Relaxed structures: amorphous Sn50In37Ga13 oxide

A learned potential made each cell by melting and quenching, and DFT then relaxed it at 0 K.

A cell of the glass, with its volume free (Ga5In13O63Sn18), relaxed in r2SCAN+rVV10:
99
Lattice="10.8002 0 0 0 10.8002 0 0 0 10.8002" pbc="T T T"
O 3.383 4.695 0.007
Sn 5.089 5.961 0.206
O 9.23 8.043 0.207
O 6.878 6.948 0.284
O 2.808 1.644 0.624
Ga 2.232 3.439 0.805
O 0.387 3.665 0.827
Sn 9.688 9.908 0.78
O 10.685 0.874 0.879
In 6.708 3.256 0.933
Sn 8.726 6.301 1.152
O 2.901 9.577 1.281
O 5.854 10.076 1.294
Ga 1.185 7.624 1.56
Sn 1.638 0.25 1.661
O 5.332 4.659 1.827
O 4.494 7.234 1.758
In 9.584 2.475 1.913
O 0.461 9.289 1.911
O 8.178 4.519 2.015
O 10.548 6.407 2.105
O 7.523 1.886 2.263
O 8.379 9.774 2.394
Sn 4.436 9.25 2.458
O 2.546 4.025 2.613
O 2.157 6.638 2.805
Sn 6.815 0.203 2.942
O 8.009 6.864 2.947
Sn 3.963 5.645 2.968
O 4.827 0.477 3.237
Sn 0.824 5.092 3.189
O 1.932 1.063 3.421
O 10.432 3.57 3.497
O 10.004 0.863 3.558
O 6.206 8.938 3.61
Ga 7.648 5.245 3.817
Ga 8.093 8.456 3.772
O 5.711 6.103 4.243
O 3.67 8.682 4.294
In 3.604 1.745 4.391
In 0.486 2.11 4.707
O 9.624 8.811 4.738
O 7.043 3.758 4.779
O 3.408 5.168 4.814
O 7.371 0.214 4.974
O 0.697 5.465 5.188
Sn 5.407 7.932 5.185
Sn 9.441 0.017 5.268
O 8.822 5.461 5.322
O 1.345 7.922 5.568
O 4.967 2.542 5.664
O 2.112 2.765 5.722
O 7.402 7.851 5.677
In 5.197 4.588 5.776
Sn 2.377 9.624 5.824
O 3.681 0.306 5.927
In 10.105 7.036 5.882
O 0.732 0.051 5.994
O 9.582 2.069 5.976
Sn 2.29 6.217 6.189
Sn 8.385 3.635 6.299
In 5.793 0.783 6.463
O 4.172 7.103 6.603
O 5.517 9.338 6.672
O 9.285 10.114 7.148
Sn 7.633 9.009 7.32
O 3.146 4.815 7.416
O 6.294 4.904 7.462
O 7.164 2.432 7.615
Sn 2.477 2.847 7.656
O 2.589 9.123 7.753
O 0.938 6.573 7.923
O 9.118 7.482 7.853
O 9.078 4.442 7.963
O 6.897 10.754 8.125
In 0.359 0.09 8.184
Sn 4.393 8.44 8.225
O 4.318 2.467 8.353
O 2.164 1.068 8.571
Ga 5.869 3.414 8.641
O 6.583 7.881 8.644
In 7.708 5.927 8.706
O 9.886 1.616 8.782
O 1.37 3.769 9.062
Sn 7.954 1.306 9.25
In 2.336 5.688 9.299
Sn 10.543 7.518 9.376
O 4.116 6.903 9.507
In 10.186 3.612 9.633
O 4.772 9.785 9.647
O 0.039 9.502 9.686
In 4.02 0.901 9.821
O 6.333 4.631 10.021
O 6.048 1.923 10.127
O 9.431 5.726 10.101
O 8.147 10.483 10.44
In 6.63 9.028 10.526
O 1.28 7.042 10.608
O 8.543 2.746 10.695

A cell of the glass, with its volume free (Ga4In14O63Sn18), relaxed in r2SCAN+rVV10:
99
Lattice="10.8903 0 0 0 10.8903 0 0 0 10.8903" pbc="T T T"
In 0.179 3.856 0.02
O 6.912 4.489 0.087
In 8.713 0.913 0.483
O 8.725 8.425 0.467
O 4.28 4.197 0.603
In 2.95 8.95 0.654
O 9.062 2.946 0.783
Ga 4.928 6.079 0.908
O 6.354 7.246 0.965
O 0.864 7.825 1.001
O 0.784 2.241 1.175
O 3.452 7.088 1.421
O 1.591 10.424 1.535
Sn 1.826 6.011 1.668
O 0.057 5.065 1.811
Sn 7.726 3.85 1.94
O 9.466 0.019 2.256
O 6.219 2.585 2.263
In 10.82 9.249 2.363
O 4.095 9.7 2.428
Sn 4.39 3.436 2.45
In 7.737 7.501 2.52
O 3.134 1.835 2.583
O 2.564 4.35 2.647
O 8.401 5.522 2.705
O 7.022 9.498 2.673
O 5.242 5.343 2.767
Sn 1.324 2.79 3.014
O 9.692 7.741 3.238
Sn 2.705 10.869 3.28
Sn 10.29 5.796 3.584
O 1.304 6.599 3.594
Ga 8.207 10.647 3.572
O 8.358 2.967 3.723
O 1.109 1.08 4.035
O 1.341 9.416 4.046
Sn 5.44 9.433 4.089
O 0.178 3.856 4.203
O 6.443 7.55 4.177
O 6.689 0.488 4.311
O 4.742 3.03 4.404
Sn 6.638 2.433 4.66
Sn 5.071 6.228 4.683
O 3.874 7.936 4.717
Ga 2.022 7.792 4.808
O 4.062 10.799 4.752
O 9.23 10.163 5.036
O 6.431 4.708 5.432
O 3.499 5.346 5.521
O 9.632 5.557 5.454
In 9.569 3.365 5.561
In 0.287 10.81 5.582
O 6.11 9.405 6.14
O 7.897 2.434 6.241
O 2.698 2.372 6.284
Sn 4.207 3.704 6.28
O 0.939 7.683 6.304
In 3.812 0.589 6.644
O 5.36 2.074 6.639
O 10.698 1.894 6.673
In 8.26 9.312 6.748
Sn 7.47 5.768 6.835
O 5.669 6.727 6.794
O 2.052 10.421 6.759
Ga 10.551 6.372 7.082
O 8.772 7.331 7.09
O 10.499 9.912 7.473
In 1.331 3.11 7.584
O 1.056 5.124 7.581
O 9.098 4.798 7.69
Sn 5.161 8.478 7.712
In 6.942 1.662 7.915
Sn 1.388 8.966 7.972
O 3.222 7.911 8.061
O 8.044 10.857 8.057
O 3.639 4.073 8.249
O 4.814 10.552 8.224
O 6.629 4.464 8.321
In 9.939 0.848 8.404
In 2.63 5.978 8.818
O 0.376 7.374 8.762
O 6.799 8.316 8.827
O 8.553 2.275 9.221
O 0.73 2.299 9.392
O 5.663 2.169 9.54
Sn 8.291 4.214 9.505
Sn 5.126 4.135 9.687
O 4.599 6.109 9.845
O 1.908 9.827 9.78
Sn 4.933 0.39 10.131
O 9.687 5.332 10.307
O 10.338 0.134 10.359
In 10.24 7.316 10.521
O 1.699 5.324 10.608
O 4.788 9.319 10.593
Sn 1.36 0.743 10.745
O 3.28 1.257 10.664
Sn 6.816 8.82 10.734
O 6.891 10.872 10.835

A cell of the glass, with its volume free (Ga5In13O63Sn18), relaxed in r2SCAN+rVV10:
99
Lattice="10.8281 0 0 0 10.8281 0 0 0 10.8281" pbc="T T T"
O 8.569 0.276 0.08
O 5.483 0.605 0.258
O 5.44 3.47 0.299
O 10.006 6.49 0.266
O 0.029 9.484 0.335
O 10.803 4.072 0.592
O 0.881 1.413 0.81
O 8.209 3.292 0.83
O 2.564 3.902 0.817
Ga 8.412 7.221 0.889
O 4.909 8.585 1.196
O 2.638 10.275 1.282
O 5.258 6.068 1.369
Sn 6.821 4.673 1.502
In 1.368 5.693 1.455
Sn 9.485 10.25 1.695
Sn 4.635 10.519 1.827
Sn 4.081 3.259 1.889
In 10.01 2.778 1.995
O 8.792 8.474 2.199
Ga 1.76 0.692 2.498
O 3.66 1.422 2.479
O 7.976 6.039 2.523
O 6.435 0.073 2.646
O 2.75 6.851 2.632
O 9.052 1.096 2.764
Sn 4.621 7.392 2.825
O 5.804 3.682 2.923
O 0.336 10.188 2.931
O 0.91 2.29 3.266
O 0.529 5.812 3.34
O 4.142 9.347 3.492
O 9.287 3.768 3.718
O 3.24 3.886 3.673
O 6.291 8.031 3.813
Sn 8.082 7.171 4.183
Sn 6.7 9.99 4.318
O 2.172 0.39 4.526
Ga 10.402 4.901 4.618
O 4.423 6.122 4.635
In 2.218 6.409 4.624
In 8.731 2.009 4.698
O 8.507 9.107 4.661
Sn 2.049 2.66 4.828
In 5.032 3.88 4.918
Sn 0.539 9.922 4.887
O 2.027 8.533 5.181
Sn 3.592 9.903 5.322
O 5.273 0.107 5.406
O 9.593 6.421 5.376
O 7.692 0.444 5.628
O 10.28 0.654 5.62
O 6.825 2.912 5.568
O 1.231 4.612 5.584
O 7.019 6.199 5.728
O 3.715 2.47 5.92
O 9.405 3.221 6.385
O 10.491 8.982 6.421
Sn 5.139 6.56 6.543
O 4.666 8.481 6.482
Ga 8.96 10.136 6.461
O 1.331 2.233 6.7
In 6.223 1.313 6.886
In 7.648 4.381 6.913
O 5.359 4.602 6.953
O 3.011 6.428 6.993
O 3.012 10.532 7.147
Sn 9.459 7.363 7.31
O 7.906 8.755 7.261
Sn 10.382 1.924 7.58
In 1.548 5.004 7.715
Sn 2.96 1.657 7.791
O 9.119 0.477 8.013
In 3.085 8.378 7.957
O 8.597 5.737 8.123
O 0.411 6.649 8.068
O 4.881 2.096 8.271
O 6.547 0.213 8.694
O 2.685 3.57 8.83
O 10.721 3.674 8.815
O 7.333 3.341 8.929
O 5.121 6.214 8.948
O 0.906 1.299 9.06
In 5.145 4.074 9.062
O 9.643 8.372 9.058
O 1.631 9.071 9.168
In 8.148 9.757 9.28
O 4.604 8.874 9.356
Ga 4.903 10.697 9.504
O 3.217 0.687 9.625
In 9.092 4.715 9.931
Sn 0.399 7.674 9.971
Sn 1.28 3.002 10.309
Sn 1.542 10.628 10.429
In 7.133 1.802 10.506
O 1.901 6.487 10.471
Sn 5.546 7.412 10.489
O 7.297 8.347 10.622
O 7.422 5.782 10.771

A cell of the glass, with its volume free (Ga5In13O63Sn18), relaxed in r2SCAN+rVV10:
99
Lattice="10.7206 0 0 0 10.7206 0 0 0 10.7206" pbc="T T T"
In 9.075 5.111 0.243
O 8.446 9.572 0.216
O 5.086 5.171 0.366
Sn 4.175 9.447 0.424
O 8.18 6.949 0.639
O 4.879 2.517 0.736
In 1.509 6.827 0.715
O 5.676 7.981 0.717
In 3.202 3.905 0.832
In 10.444 1.901 1.306
O 0.375 8.591 1.307
Sn 6.482 3.747 1.437
In 7.317 0.138 1.501
O 10.542 5.941 1.48
O 3.095 8.113 1.484
O 3.131 0.036 1.551
O 8.437 3.999 1.897
O 2.881 5.67 1.913
Sn 4.667 6.621 1.906
Sn 9.299 7.993 1.957
O 0.578 3.319 2.533
O 8.985 0.986 2.601
O 6.507 2.045 2.551
In 1.753 9.541 2.633
In 4.465 1.28 2.681
O 7.87 9.146 2.75
O 3.322 3.077 2.78
O 5.605 10.278 2.783
O 0.859 0.742 2.918
O 5.579 4.964 2.914
In 10.023 4.802 3.291
O 8.903 6.677 3.464
O 5.097 7.643 3.62
Sn 1.849 2.284 3.879
O 10.379 9.107 3.859
Ga 10.092 0.226 4.058
Sn 6.475 9.147 4.209
In 7.588 1.992 4.304
O 3.405 1.126 4.506
O 8.598 3.86 4.587
O 2.42 9.017 4.554
O 0.46 5.986 4.709
Sn 4.925 4.666 4.85
O 3.381 6.029 4.953
Sn 9.776 7.526 5.037
Ga 3.755 7.832 5.065
O 0.824 3.352 5.248
O 6.764 0.171 5.341
O 5.889 2.921 5.256
O 9.208 1.254 5.362
O 0.799 0.603 5.514
O 7.957 8.442 5.521
Ga 1.835 5.017 5.63
O 3.365 3.705 5.772
O 6.463 5.614 5.814
O 5.263 8.627 5.935
In 4.328 1.864 6.3
Sn 8.124 4.502 6.343
Ga 10.629 2.094 6.372
Sn 1.653 9.735 6.366
O 0.149 8.277 6.553
O 9.051 6.272 6.665
In 6.798 7.38 6.918
O 2.913 8.153 6.94
O 3.159 0.24 7.047
Ga 7.285 0 7.129
O 9.531 3.319 7.357
O 1.41 5.517 7.442
O 5.702 0.87 7.764
O 7.046 3.709 7.822
In 4.517 9.599 7.823
O 1.161 2.369 7.899
O 4.479 5.883 7.853
O 8.698 0.709 8.128
Sn 10.452 6.975 8.073
O 6.656 9.169 8.196
O 0.875 10.257 8.216
Sn 2.876 6.803 8.501
O 4.598 3.144 8.825
O 6.884 6.525 8.837
O 9.066 8.192 8.812
Sn 8.389 2.619 8.978
Sn 0.926 4.022 9.055
Sn 5.691 4.849 9.065
O 10.131 5.363 9.186
Sn 1.793 0.985 9.281
O 1.198 7.599 9.344
O 3.944 8.345 9.416
In 9.834 10.028 9.389
O 3.619 0.324 9.642
Sn 5.349 1.511 9.733
O 2.322 5.289 9.955
Sn 7.247 8.146 10.035
O 9.952 3.073 10.201
O 7.277 4.18 10.254
O 7.33 1.657 10.364
O 1.888 2.732 10.397
O 0.317 0.501 10.595
O 5.82 10.459 10.68

A cell of the glass, with its volume free (Ga4In14O63Sn18), relaxed in r2SCAN+rVV10:
99
Lattice="10.845 0 0 0 10.845 0 0 0 10.845" pbc="T T T"
O 8.616 1.603 0.031
O 5.537 2.821 0.004
Sn 9.84 3.238 0.192
O 5.63 8.281 0.344
O 3.757 0.088 0.354
O 0.469 4.846 0.422
Sn 2.346 1.506 0.722
O 6.385 5.674 0.762
O 8.276 9.042 0.956
Sn 5.317 10.058 1.283
O 0.427 2.377 1.43
O 8.684 6.51 1.447
In 7.076 2.012 1.469
In 10.74 6.587 1.488
O 1.341 10.688 1.55
O 8.574 3.659 1.653
O 5.492 0.932 2.376
Sn 7.439 5.169 2.39
O 1.612 7.421 2.41
O 3.965 8.949 2.401
O 8.694 0.549 2.527
O 2.753 2.199 2.547
Ga 1.168 3.609 2.792
O 6.122 3.55 2.786
Sn 8.52 9.422 2.921
In 10.714 0.792 3.054
O 2.813 4.613 3.107
In 2 9.321 3.146
O 6.491 9.431 3.115
O 0.3 5.252 3.235
O 10.529 9.441 3.288
Sn 4.257 3.245 3.441
O 6.476 6.568 3.522
Sn 5.116 8.003 3.81
O 0.368 2.557 4.142
Sn 1.907 6.216 4.079
O 8.925 7.727 4.058
In 5.817 0.374 4.337
O 8.193 4.813 4.283
O 1.407 10.794 4.454
O 3.752 6.828 4.621
O 7.412 1.778 4.701
O 4.305 1.786 4.84
O 4.346 9.63 4.91
O 5.072 4.253 5.105
O 1.229 7.916 5.21
O 8.77 10.152 5.191
Sn 7.779 6.646 5.305
Sn 6.949 3.614 5.386
Sn 10.222 8.787 5.401
In 2.786 0.733 5.683
O 6.136 7.798 5.725
Ga 0.197 2.765 5.935
O 2.167 5.186 5.866
O 6.286 10.748 6.34
Sn 8.117 0.777 6.44
In 4.292 5.618 6.46
O 10.061 1.346 6.6
O 10.308 4.344 6.607
O 7.186 5.27 6.644
O 9.212 7.393 6.606
Sn 5.116 9.175 6.772
O 1.737 2.123 6.907
O 7.534 2.687 7.099
O 3.141 10.131 7.141
Ga 0.938 5.257 7.232
In 1.96 8.385 7.28
O 0.012 9.347 7.37
O 3.893 7.424 7.474
O 0.767 6.863 8.049
O 4.682 4.354 8.147
In 8.671 4.432 8.052
O 4.653 1.487 8.268
In 3.165 2.903 8.388
O 8.043 0.519 8.457
In 0.008 1.112 8.505
O 1.834 4.468 8.579
Sn 9.878 7.759 8.601
O 5.3 9.305 8.738
In 6.563 1.931 9.121
O 10.222 3.062 9.112
In 3.744 10.705 9.136
O 6.093 6.544 9.223
O 8.949 6.125 9.348
O 8.174 8.642 9.275
O 7.406 3.858 9.536
O 1.815 0.813 9.619
Sn 4.423 7.617 9.623
O 2.689 8.759 9.551
O 10.311 10.488 9.853
Sn 5.572 4.679 10.021
Sn 8.364 10.445 10.281
Ga 2.084 4.864 10.357
O 3.666 5.873 10.423
O 2.84 3.162 10.57
O 10.813 7.817 10.56
Sn 7.517 7.219 10.676
In 1.089 9.51 10.693
O 6.495 0.193 10.779

A cell of the glass, with its volume free (Ga5In13O63Sn18), relaxed in r2SCAN+rVV10:
99
Lattice="10.7786 0 0 0 10.7786 0 0 0 10.7786" pbc="T T T"
O 2.153 3.641 0.092
In 8.717 3.545 0.191
O 5.085 4.309 0.232
Sn 9.369 7.409 0.164
Sn 0.841 5.261 0.325
Ga 6.029 6.075 0.375
O 6.93 2.4 0.546
In 1.986 8.474 0.604
In 9.953 0.187 0.69
O 4.294 9.85 0.685
O 7.943 10.238 0.901
In 6.121 0.393 0.99
Ga 2.867 2.137 0.999
O 9.599 5.388 0.972
O 1.082 10.242 1.305
O 0.346 7.406 1.351
O 9.642 2.199 1.482
O 7.195 4.898 1.591
O 4.569 1.899 1.666
O 5.127 6.967 1.679
Sn 5.723 3.521 2.03
O 8.419 7.549 1.971
O 1.278 5.135 2.352
O 2.754 7.639 2.395
O 1.784 2.088 2.493
In 4.578 8.932 2.526
Sn 8.565 5.73 2.907
In 8.199 9.354 2.916
O 9.603 0.055 2.974
O 6.221 10.242 3.014
In 1.3 0.065 3.239
O 6.845 2.311 3.187
Ga 4.051 6.322 3.193
Sn 8.837 1.923 3.413
Sn 0.698 3.547 3.363
O 9.419 3.941 3.439
Sn 1.04 7.13 3.363
O 4.861 4.651 3.481
O 3.335 10.108 3.691
O 10.099 6.431 4.086
O 4.875 7.702 4.227
O 0.515 8.925 4.178
O 10.665 1.908 4.267
O 7.361 6.259 4.414
O 2.507 6.192 4.492
In 6.102 0.895 4.585
O 8.086 8.749 4.951
O 4.217 1.429 5.222
Ga 6.367 8.102 5.209
O 1.678 0.425 5.3
O 8.045 1.298 5.274
O 1.41 3.683 5.255
In 5.9 5.099 5.452
Sn 3.518 10.241 5.685
O 7.461 3.97 5.934
In 9.233 7.178 5.887
Ga 0.603 9.64 5.912
O 5.657 9.892 5.885
Sn 0.559 1.965 6.147
O 4.076 4.261 6.23
Sn 2.242 5.255 6.284
O 2.249 8.942 6.519
O 5.956 6.95 6.605
O 10.361 0.276 6.704
O 0.422 6.185 6.654
Sn 3.985 2.368 6.983
Sn 8.007 2.498 7.039
O 9.967 3.088 7.155
O 10.407 8.617 7.232
O 5.985 1.922 7.346
O 2.048 1.95 7.453
O 4.006 0.252 7.619
O 8.466 6.318 7.627
O 3.109 6.531 7.646
O 7.74 9.073 7.911
Sn 6.249 10.553 7.852
In 10.106 5.047 8.105
In 1.389 7.676 8.102
O 8.022 0.782 8.177
O 1.778 4.43 8.235
Sn 6.727 7.336 8.403
Sn 9.525 10.178 8.357
O 4.219 3.358 8.769
O 5.314 9.032 8.814
O 7.684 3.545 8.973
Sn 3.485 5.244 9.211
In 1.184 2.403 9.316
O 5.327 6.144 9.346
O 2.215 9.065 9.446
O 10.454 0.885 9.514
Sn 5.929 2.831 9.614
O 10.759 6.564 9.582
Sn 3.776 10.314 9.554
O 5.562 0.786 9.699
O 10.488 3.88 9.864
O 9.853 9.154 10.098
O 2.694 1.134 10.223
O 7.514 6.955 10.253
O 2.491 6.334 10.57
